Relaxed surfaces of RhTi2 (I4/mmm)

Miller indices refer to the conventional cell with roughly a = 3.1 Å, c = 9.9 Å. A slab's termination, or an adsorbate's site, needn't be the most stable one. Unless it was free, the lattice is the bulk crystal's, which may come from another functional.

A (110) slab (7 Rh and 14 Ti atoms), relaxed in r2SCAN:
21
Lattice="4.3124 0 0 -2.1562 4.9041 0 0 0 27.6373" pbc="T T F"
Ti 2.156 1.467 7.375
Ti 0 3.437 7.375
Rh 0 0 7.462
Rh 2.156 0 9.507
Ti 0 1.601 9.478
Ti 2.156 3.303 9.478
Rh 0 0 11.658
Ti 2.156 1.586 11.669
Ti 0 3.318 11.669
Rh 2.156 0 13.819
Ti 0 1.583 13.819
Ti 2.156 3.321 13.819
Rh 0 0 15.979
Ti 2.156 1.586 15.968
Ti 0 3.318 15.968
Rh 2.156 0 18.13
Ti 0 1.601 18.159
Ti 2.156 3.303 18.159
Rh 0 0 20.175
Ti 2.156 1.467 20.263
Ti 0 3.437 20.263

A (110) slab with Ti6 beyond the crystal's formula (8 Rh and 22 Ti atoms), relaxed in r2SCAN:
30
Lattice="4.3124 0 0 0 9.8081 0 0 0 23.3249" pbc="T T F"
Ti 2.156 4.904 7.118
Ti 2.156 1.504 7.357
Ti 0 3.344 7.418
Ti 0 6.464 7.418
Ti 2.156 8.304 7.357
Rh 0 0 7.493
Rh 2.156 0 9.516
Ti 0 1.575 9.502
Ti 2.156 3.298 9.489
Rh 0 4.904 9.481
Ti 2.156 6.51 9.489
Ti 0 8.233 9.502
Rh 0 0 11.662
Ti 2.156 1.593 11.662
Ti 0 3.328 11.662
Rh 2.156 4.904 11.662
Ti 0 6.48 11.662
Ti 2.156 8.215 11.662
Rh 2.156 0 13.809
Ti 0 1.575 13.822
Ti 2.156 3.298 13.836
Rh 0 4.904 13.844
Ti 2.156 6.51 13.836
Ti 0 8.233 13.822
Rh 0 0 15.832
Ti 0 3.344 15.907
Ti 0 6.464 15.907
Ti 2.156 1.504 15.968
Ti 2.156 8.304 15.968
Ti 2.156 4.904 16.207

A (110) slab with Ti4 beyond the crystal's formula (10 Rh and 24 Ti atoms), relaxed in r2SCAN:
34
Lattice="4.3124 0 0 0 9.8081 0 0 0 27.6373" pbc="T T F"
Ti 0 6.289 7.572
Ti 2.156 8.423 7.572
Ti 2.156 6.51 9.45
Ti 0 8.203 9.45
Ti 0 1.463 9.522
Ti 2.156 3.441 9.522
Rh 0 4.944 9.563
Rh 2.156 9.768 9.563
Ti 2.156 1.613 11.627
Ti 0 3.291 11.627
Rh 0 0.038 11.659
Rh 2.156 4.866 11.659
Ti 0 6.494 11.677
Ti 2.156 8.218 11.677
Rh 2.156 0 13.819
Ti 0 1.581 13.806
Ti 2.156 3.323 13.806
Rh 0 4.904 13.819
Ti 2.156 6.485 13.832
Ti 0 8.227 13.832
Ti 2.156 1.59 15.961
Ti 0 3.314 15.961
Rh 2.156 4.943 15.978
Ti 0 6.517 16.01
Ti 2.156 8.195 16.01
Rh 0 9.77 15.978
Rh 2.156 0.04 18.075
Rh 0 4.864 18.075
Ti 2.156 6.367 18.115
Ti 0 8.345 18.115
Ti 0 1.606 18.188
Ti 2.156 3.298 18.188
Ti 2.156 1.385 20.066
Ti 0 3.519 20.066

A (110) slab with Rh3 beyond the crystal's formula (12 Rh and 18 Ti atoms), relaxed in r2SCAN:
30
Lattice="4.3124 0 0 0 9.8081 0 0 0 23.3249" pbc="T T F"
Ti 0 3.353 7.237
Ti 0 6.4 7.339
Ti 2.156 8.503 7.388
Rh 2.156 4.969 7.46
Rh 0 9.748 7.518
Rh 2.156 1.956 7.673
Ti 0 1.574 9.477
Ti 2.156 3.419 9.534
Rh 0 4.917 9.469
Ti 2.156 6.532 9.461
Ti 0 8.22 9.468
Rh 2.156 9.738 9.599
Ti 2.156 1.6 11.641
Rh 0 0 11.662
Ti 0 3.317 11.656
Rh 2.156 4.904 11.662
Ti 0 6.491 11.669
Ti 2.156 8.208 11.684
Rh 2.156 0.071 13.726
Ti 2.156 6.389 13.791
Ti 0 8.234 13.847
Ti 0 1.588 13.857
Ti 2.156 3.276 13.864
Rh 0 4.891 13.856
Rh 2.156 7.852 15.651
Rh 0 0.06 15.807
Ti 2.156 1.305 15.937
Rh 2.156 4.839 15.865
Ti 0 3.408 15.986
Ti 0 6.455 16.088

A (110) slab with Ti6 beyond the crystal's formula (5 Rh and 16 Ti atoms), relaxed in r2SCAN:
21
Lattice="4.3124 0 0 -2.1562 4.9041 0 0 0 27.6373" pbc="T T F"
Ti 0 0 7.037
Ti 2.156 1.637 7.447
Ti 0 3.267 7.447
Rh 2.156 0 9.465
Ti 0 1.565 9.502
Ti 2.156 3.339 9.502
Rh 0 0 11.663
Ti 2.156 1.584 11.665
Ti 0 3.32 11.665
Rh 2.156 0 13.819
Ti 0 1.584 13.819
Ti 2.156 3.32 13.819
Rh 0 0 15.974
Ti 2.156 1.584 15.972
Ti 0 3.32 15.972
Ti 0 1.565 18.135
Ti 2.156 3.339 18.135
Rh 2.156 0 18.172
Ti 2.156 1.637 20.19
Ti 0 3.267 20.19
Ti 0 0 20.601
